Relaxed structures from a DFT study of an O vacancy near the interface of amorphous Al2O3 on β-Ga2O3(-201)

They can include metastable forms and reference structures, such as a clean host or a free molecule. Learned potentials proposed many of the starting structures, and made any amorphous part.

A periodic cell (Al48Ga60O161, charge +1, net moment 1 μB), relaxed in HSE06:
269
Lattice="10.5862 0 0 0.3246 10.5813 0 0 0 25.3893" pbc="T T T"
Al 0.498 9.928 0.041
Ga 5.995 8.658 0.131
Ga 3.692 6.643 0.243
Ga 7.857 0.123 0.425
Ga 9.9 2.235 0.364
Ga 1.702 4.22 0.473
O 3.389 4.843 0.834
O 5.467 6.925 0.775
O 7.637 9.052 1.028
O 0.998 2.654 1.095
O 0.421 5.503 1.091
O 4.787 9.95 1.108
O 9.615 0.455 1.178
O 3.92 1.904 1.234
O 6.204 4 1.17
O 8.414 6.116 1.165
O 6.68 1.432 1.255
O 2.63 7.686 1.301
O 10.512 8.486 1.321
O 1.871 10.423 1.328
O 8.791 3.374 1.376
Ga 6.462 5.872 2.028
Ga 4.354 3.752 2.094
Ga 2.085 1.588 2.246
Ga 8.707 8.012 2.198
Ga 3.23 9.27 2.174
Ga 1.054 7.185 2.262
Ga 5.075 0.787 2.434
Ga 7.275 2.89 2.502
Ga 9.381 4.94 2.48
Ga 10.853 10.099 2.636
O 4.944 5.307 3.127
O 7.124 7.353 3.148
O 2.766 3.205 3.154
O 3.326 0.384 3.303
O 5.513 2.512 3.343
O 9.897 6.71 3.266
O 7.673 4.626 3.361
O 2.082 6.021 3.434
O 4.3 8.179 3.419
O 1.494 8.827 3.419
O 0.63 1.069 3.489
O 9.264 9.445 3.454
O 6.469 10.244 3.506
O 8.338 1.755 3.599
O 10.523 3.913 3.557
Ga 3.79 6.491 3.963
Ga 5.996 8.527 4.019
Ga 1.659 4.35 4.067
Ga 7.801 0.095 4.163
Ga 10.016 2.255 4.16
Ga 9.749 6.88 5.138
Ga 3.19 0.516 5.165
Ga 5.376 2.64 5.205
Ga 7.558 4.764 5.215
Ga 1.375 8.954 5.259
O 4.892 0.951 5.715
O 7.072 3.076 5.747
O 9.263 5.202 5.721
O 0.844 7.277 5.739
O 3.063 9.428 5.75
O 1.49 4.481 5.93
O 3.666 6.599 5.866
O 5.861 8.701 5.899
O 7.681 0.254 6.001
O 2.059 1.708 5.974
O 9.867 2.386 6.002
O 4.222 3.832 5.95
O 6.407 5.952 5.955
O 8.604 8.049 5.96
O 10.789 10.163 5.996
Ga 4.846 5.378 6.944
Ga 1.891 6.23 6.949
Ga 4.091 8.348 6.942
Ga 0.494 1.137 6.993
Ga 8.095 2.027 7.019
Ga 2.67 3.249 6.974
Ga 10.279 4.142 6.989
Ga 7.042 7.487 6.961
Ga 9.221 9.591 6.991
Ga 6.246 10.48 6.978
O 2.511 7.782 7.949
O 9.298 0.783 8.012
O 6.529 1.449 8.003
O 0.904 2.906 7.994
O 8.711 3.578 8.006
O 3.091 5.024 7.98
O 0.335 5.666 7.996
O 5.262 7.123 7.978
O 7.442 9.229 7.997
O 4.701 9.895 7.972
O 1.531 0.069 8.223
O 3.71 2.193 8.217
O 5.876 4.32 8.222
O 8.065 6.422 8.223
O 10.255 8.528 8.222
Ga 3.229 0.507 8.761
Ga 5.389 2.647 8.796
Ga 7.56 4.761 8.809
Ga 9.759 6.853 8.776
Ga 1.368 8.965 8.76
Ga 0.757 3.049 9.85
Ga 2.957 5.15 9.838
Ga 5.145 7.249 9.841
Ga 9.166 0.915 9.866
Ga 7.324 9.36 9.857
O 0.275 1.367 10.409
O 2.457 3.478 10.406
O 4.638 5.589 10.443
O 6.829 7.685 10.431
O 9.009 9.813 10.42
O 3.106 0.641 10.623
O 10.155 4.235 10.6
O 9.636 7.001 10.645
O 3.986 8.448 10.603
O 1.233 9.098 10.621
O 6.166 10.565 10.625
O 8.001 2.106 10.65
O 5.268 2.772 10.664
O 7.429 4.89 10.68
O 1.812 6.329 10.675
Ga 1.326 0.285 11.616
Ga 3.504 2.404 11.649
Ga 0.192 5.77 11.63
Ga 2.426 7.898 11.63
Ga 4.62 9.978 11.62
Ga 6.449 1.521 11.657
Ga 8.623 3.656 11.658
Ga 5.667 4.526 11.713
Ga 7.842 6.636 11.715
Ga 10.052 8.741 11.661
O 1.954 1.814 12.623
O 10.675 10.294 12.617
O 4.707 1.178 12.719
O 4.075 3.971 12.668
O 6.281 6.062 12.724
O 8.492 8.177 12.665
O 2.854 9.623 12.657
O 9.661 2.582 12.837
O 6.88 3.307 12.771
O 1.19 4.669 12.79
O 9.065 5.428 12.758
O 0.656 7.551 12.77
O 7.48 0.449 12.861
O 3.435 6.89 12.922
O 5.648 8.915 12.857
Ga 9.184 0.897 13.348
Ga 2.853 5.205 13.268
Ga 0.776 2.99 13.366
Ga 7.336 9.351 13.429
Ga 5.13 7.273 13.483
Al 2.778 9.724 14.423
Al 4.653 1.201 14.514
Al 6.86 3.375 14.573
Al 9.09 5.515 14.572
Al 0.535 7.667 14.573
O 6.267 1.757 15.032
O 4.424 10.157 14.955
O 1.27 0.217 15.139
O 8.521 3.898 15.08
O 2.692 5.082 15.079
O 10.714 6.012 15.103
O 9.074 0.974 15.187
O 0.707 2.877 15.191
O 2.143 8.236 15.155
O 3.483 2.315 15.317
O 5.587 4.502 15.3
O 7.975 6.676 15.338
O 5.302 7.363 15.337
O 7.246 9.483 15.277
O 9.966 8.758 15.399
Al 3.888 3.999 15.788
Al 1.815 1.676 15.998
Al 6.408 6.089 15.991
Al 7.298 0.678 16.145
Al 9.65 2.721 16.182
Al 5.553 9.056 16.179
Al 10.493 10.35 16.169
Al 1.325 5.241 16.373
Al 8.456 8.282 16.424
O 8.007 2.28 17.031
Al 2.33 8.333 16.96
O 5.633 0.122 17.082
O 0.114 1.372 17.116
O 10.61 4.171 17.187
O 8.729 10.197 17.242
O 2.958 4.333 17.296
O 1.509 6.795 17.333
O 3.941 9.052 17.269
O 6.913 5.209 17.423
O 6.749 8.05 17.353
O 2.593 1.037 17.539
O 1.025 9.462 17.463
O 9.319 7.183 17.717
Al 4.078 0.141 17.92
Al 7.147 3.335 18.205
Al 1.059 0.427 18.309
O 5.323 3.307 18.336
Al 8.198 5.947 18.354
Al 3.892 4.215 18.74
Al 0.357 7.406 18.699
Al 7.928 0.435 18.869
Al 10.302 4.125 18.917
O 8.553 4.28 18.973
Al 6.67 8.267 19.13
O 6.922 1.822 19.313
O 0.202 5.742 19.575
O 2.165 7.903 19.617
O 4.433 0.565 19.669
O 4.286 5.634 19.694
O 7.494 6.783 19.738
O 4.971 8.441 19.72
O 7.652 9.564 19.735
O 9.311 0.588 19.871
Al 5.265 2.262 19.885
O 0.478 2.87 19.876
O 1.272 0.155 19.969
O 3.414 3.072 19.99
O 10.369 8.541 19.955
Al 3.686 7.249 20.137
Al 4.477 9.813 20.809
Al 10.609 1.245 20.933
Al 1.927 3.107 20.855
Al 1.308 9.087 20.853
Al 9.148 9.559 20.902
O 5.762 3.562 21.114
Al 0.365 5.842 21.328
Al 5.038 5.313 21.375
Al 8.027 6.486 21.409
O 1.68 4.673 21.733
O 9.281 5.233 21.846
O 4.154 6.907 21.811
O 2.987 9.439 21.768
O 10.673 10.218 21.946
O 1.609 1.831 21.974
O 0.967 7.333 22.025
O 8.696 8.012 21.95
O 6.447 6.21 22.083
O 5.6 9.379 22.096
O 9.542 2.197 22.249
O 8.21 10.556 22.309
Al 6.254 0.071 22.811
Al 5.529 7.665 22.831
Al 5.672 3.266 22.882
Al 8.958 3.726 22.924
O 4.341 4.498 22.861
Al 9.321 0.637 23.23
Al 2.668 4.763 23.223
O 7.264 3.742 23.57
Al 3.151 9.41 23.562
Al 1.775 1.713 23.699
Al 8.674 8.265 23.701
Al 1.021 7.377 23.757
O 6.957 7.962 23.984
O 3.107 0.532 24.1
O 2.107 3.395 24.181
O 2.234 6.146 24.246
O 4.324 8.179 24.191
O 9.911 7.024 24.256
O 1.576 8.955 24.276
O 0.279 1.015 24.374
O 5.349 2.354 24.366
O 9.824 4.137 24.422
O 9.454 9.711 24.405
O 6.263 10.472 24.547
O 8.301 1.644 24.675
Al 4.53 0.932 25.175
Al 6.897 2.845 25.205
Al 9.62 5.641 25.312

A periodic cell (Al48Ga60O161), relaxed in HSE06:
269
Lattice="10.5862 0 0 0.3246 10.5813 0 0 0 25.3893" pbc="T T T"
Al 0.453 9.949 0.018
Ga 5.966 8.696 0.093
Ga 3.668 6.671 0.212
Ga 7.819 0.151 0.394
Ga 9.869 2.257 0.352
Ga 1.674 4.249 0.434
O 3.363 4.867 0.813
O 5.437 6.958 0.771
O 7.596 9.088 1.016
O 0.978 2.681 1.075
O 0.39 5.53 1.069
O 4.762 9.969 1.09
O 9.583 0.473 1.167
O 3.884 1.918 1.23
O 6.193 4.024 1.159
O 8.385 6.144 1.165
O 6.648 1.448 1.25
O 2.605 7.702 1.288
O 10.481 8.503 1.311
O 1.842 10.438 1.314
O 8.802 3.394 1.406
Ga 6.44 5.903 2.007
Ga 4.331 3.774 2.075
Ga 2.069 1.612 2.225
Ga 1.031 7.2 2.246
Ga 8.68 8.04 2.177
Ga 3.21 9.288 2.156
Ga 5.063 0.807 2.412
Ga 7.263 2.911 2.482
Ga 9.37 4.957 2.474
Ga 10.835 10.119 2.62
O 2.754 3.224 3.149
O 4.927 5.325 3.111
O 7.107 7.376 3.139
O 3.312 0.396 3.293
O 5.501 2.532 3.334
O 9.887 6.725 3.261
O 7.662 4.644 3.361
O 2.068 6.04 3.428
O 4.282 8.198 3.414
O 1.476 8.843 3.409
O 9.245 9.463 3.442
O 0.614 1.09 3.474
O 6.449 10.266 3.503
O 8.32 1.775 3.599
O 10.516 3.936 3.564
Ga 3.778 6.507 3.953
Ga 5.981 8.547 4.009
Ga 10.003 2.274 4.149
Ga 1.652 4.367 4.065
Ga 7.786 0.113 4.154
Ga 9.759 6.883 5.134
Ga 3.197 0.521 5.154
Ga 5.383 2.648 5.196
Ga 7.565 4.769 5.211
Ga 1.383 8.957 5.25
O 4.898 0.959 5.712
O 7.078 3.083 5.749
O 9.27 5.208 5.724
O 0.855 7.28 5.737
O 3.071 9.432 5.744
O 1.501 4.486 5.932
O 3.674 6.605 5.862
O 5.868 8.708 5.895
O 7.69 0.258 5.996
O 2.07 1.711 5.974
O 9.877 2.391 5.998
O 4.234 3.838 5.954
O 6.419 5.958 5.96
O 8.618 8.053 5.959
O 10.8 10.164 5.994
Ga 4.856 5.384 6.947
Ga 4.102 8.354 6.941
Ga 0.507 1.136 6.99
Ga 8.108 2.03 7.018
Ga 2.683 3.253 6.976
Ga 10.292 4.145 6.99
Ga 1.903 6.235 6.957
Ga 7.058 7.491 6.961
Ga 9.236 9.59 6.99
Ga 6.258 10.486 6.975
O 2.526 7.787 7.947
O 9.316 0.783 8.009
O 6.543 1.452 7.999
O 0.92 2.906 7.998
O 8.729 3.58 8.007
O 3.107 5.029 7.99
O 0.348 5.667 7.997
O 5.279 7.13 7.979
O 7.46 9.234 7.994
O 4.714 9.899 7.97
O 1.546 0.065 8.223
O 3.727 2.192 8.214
O 5.896 4.322 8.219
O 8.089 6.426 8.222
O 10.275 8.525 8.226
Ga 3.243 0.508 8.765
Ga 5.406 2.649 8.794
Ga 7.579 4.766 8.808
Ga 9.782 6.851 8.797
Ga 1.386 8.963 8.776
Ga 5.181 7.249 9.848
Ga 9.205 0.906 9.867
Ga 0.799 3.04 9.86
Ga 2.99 5.149 9.863
Ga 7.357 9.359 9.859
O 0.316 1.354 10.407
O 2.5 3.466 10.405
O 4.681 5.583 10.433
O 6.87 7.681 10.423
O 9.047 9.804 10.415
O 3.132 0.631 10.627
O 8.049 2.105 10.644
O 10.228 4.231 10.642
O 4.017 8.431 10.629
O 1.267 9.084 10.637
O 6.198 10.564 10.622
O 5.304 2.767 10.659
O 7.483 4.888 10.676
O 1.84 6.332 10.676
O 9.679 6.984 10.665
Ga 1.36 0.277 11.632
Ga 4.649 9.979 11.629
Ga 6.489 1.524 11.651
Ga 3.54 2.409 11.668
Ga 8.674 3.653 11.662
Ga 5.705 4.528 11.715
Ga 0.267 5.76 11.692
Ga 7.897 6.629 11.716
Ga 2.464 7.868 11.669
Ga 10.092 8.733 11.671
O 1.987 1.811 12.633
O 10.707 10.291 12.623
O 4.737 1.173 12.721
O 6.935 3.299 12.743
O 4.129 3.961 12.662
O 6.326 6.07 12.7
O 8.527 8.179 12.659
O 2.881 9.609 12.672
O 7.525 0.448 12.846
O 9.718 2.58 12.843
O 9.125 5.415 12.781
O 0.689 7.537 12.792
O 5.686 8.912 12.841
O 1.304 4.677 12.864
O 3.468 6.843 12.961
Ga 9.223 0.902 13.355
Ga 0.827 2.999 13.397
Ga 7.369 9.353 13.418
Ga 2.971 5.148 13.466
Ga 5.167 7.271 13.471
Al 2.8 9.729 14.442
Al 4.675 1.209 14.526
Al 6.892 3.379 14.541
Al 9.149 5.488 14.605
Al 0.568 7.639 14.607
O 4.455 10.152 14.946
O 6.303 1.758 15.007
O 1.304 0.239 15.15
O 8.55 3.868 15.089
O 0.198 5.972 15.123
O 9.092 0.981 15.192
O 0.744 2.9 15.223
O 5.675 4.529 15.217
O 2.169 8.236 15.165
O 2.884 5.034 15.274
O 8.025 6.671 15.322
O 5.351 7.372 15.315
O 7.271 9.491 15.258
O 3.534 2.304 15.37
O 9.993 8.753 15.403
Al 6.446 6.069 15.925
Al 1.862 1.704 16.014
Al 7.315 0.666 16.115
Al 4.07 3.894 16.116
Al 9.653 2.723 16.218
Al 5.572 9.053 16.17
Al 10.503 10.351 16.18
Al 8.468 8.295 16.433
Al 1.376 5.157 16.459
Al 2.345 8.315 16.969
O 5.65 0.124 17.067
O 0.116 1.368 17.126
O 7.979 2.238 17.087
O 10.499 4.166 17.19
O 8.731 10.198 17.233
O 1.511 6.787 17.35
O 6.759 8.079 17.339
O 3.956 9.047 17.262
O 2.676 4.189 17.45
O 6.934 5.247 17.398
O 1.044 9.456 17.458
O 2.609 1.029 17.553
O 5.107 3.514 17.671
O 9.316 7.191 17.707
Al 4.1 0.139 17.921
Al 6.977 3.397 18.092
Al 1.081 0.423 18.291
Al 8.213 5.945 18.361
Al 3.833 4.095 18.747
Al 0.331 7.42 18.692
Al 7.798 0.551 18.811
Al 10.221 4.105 18.919
O 8.469 4.255 18.977
Al 6.639 8.275 19.111
O 6.622 1.919 19.193
O 10.702 5.746 19.559
O 2.116 7.897 19.629
O 4.368 0.436 19.679
O 4.198 5.543 19.69
O 7.491 6.809 19.719
O 4.935 8.335 19.717
O 7.556 9.639 19.693
O 9.146 0.694 19.884
O 0.467 2.877 19.864
O 10.308 8.587 19.921
O 1.165 0.174 19.96
O 3.499 2.931 20.03
Al 3.622 7.167 20.118
Al 5.247 2.011 20.366
Al 1.941 3.066 20.826
Al 1.231 9.103 20.844
Al 4.409 9.702 20.8
Al 10.524 1.279 20.905
Al 9.055 9.619 20.861
O 5.814 3.671 21.038
Al 0.327 5.818 21.306
Al 5.032 5.299 21.365
Al 7.994 6.506 21.392
O 1.67 4.661 21.671
O 9.239 5.244 21.84
O 4.101 6.873 21.805
O 2.906 9.421 21.765
O 8.641 8.046 21.916
O 10.588 10.248 21.917
O 1.56 1.826 21.96
O 0.9 7.32 22.002
O 6.413 6.246 22.066
O 5.54 9.365 22.095
O 9.488 2.223 22.241
O 8.126 10.566 22.313
Al 6.121 0.214 22.68
Al 5.622 3.156 22.795
O 4.296 4.429 22.798
Al 5.494 7.671 22.816
Al 8.89 3.746 22.912
Al 9.246 0.657 23.206
Al 2.644 4.767 23.175
O 7.195 3.723 23.527
Al 3.101 9.415 23.551
Al 1.726 1.725 23.681
Al 0.967 7.38 23.731
Al 8.61 8.315 23.659
O 6.914 7.953 23.985
O 3.047 0.538 24.096
O 2.051 3.415 24.148
O 2.186 6.143 24.213
O 9.853 7.06 24.237
O 4.266 8.17 24.182
O 1.522 8.959 24.259
O 0.23 1.033 24.359
O 5.274 2.398 24.39
O 9.753 4.167 24.413
O 9.404 9.741 24.395
O 6.195 10.51 24.47
O 8.26 1.682 24.677
Al 4.487 0.951 25.145
Al 6.822 2.873 25.164
Al 9.576 5.677 25.296
